Relaxed crystal structures

Ba3NF3 (P21/m), relaxed in r2SCAN:
{"group": "P2_1/m", "cell": {"a": 7.598, "b": 4.053, "c": 10.61, "beta": 102.21}, "sites": [["Ba", "2e", 0.0836, 0.25, 0.368], ["Ba", "2e", 0.2244, 0.25, 0.9242], ["Ba", "2e", 0.593, 0.25, 0.3448], ["N", "2e", 0.1675, 0.25, 0.657], ["F", "2e", 0.0112, 0.25, 0.1085], ["F", "2e", 0.5546, 0.25, 0.0975], ["F", "2e", 0.6475, 0.25, 0.6048]]}

Ba2MgN2 (I4/mmm), relaxed in r2SCAN:
{"group": "I4/mmm", "cell": {"a": 4.14, "c": 13.87}, "sites": [["Ba", "4e", 0, 0, 0.3362], ["Mg", "2a", 0, 0, 0], ["N", "4e", 0, 0, 0.141]]}

Ba2BeN2 (I4/mmm), relaxed in r2SCAN:
{"group": "I4/mmm", "cell": {"a": 4.106, "c": 12.133}, "sites": [["Ba", "4e", 0, 0, 0.3495], ["Be", "2a", 0, 0, 0], ["N", "4e", 0, 0, 0.1269]]}

BaZnSbF (P4/nmm), relaxed in r2SCAN:
{"group": "P4/nmm", "origin": 2, "cell": {"a": 4.452, "c": 9.768}, "sites": [["Ba", "2c", 0.25, 0.25, 0.3509], ["Zn", "2a", 0.75, 0.25, 0], ["Sb", "2c", 0.25, 0.25, 0.8348], ["F", "2b", 0.75, 0.25, 0.5]]}
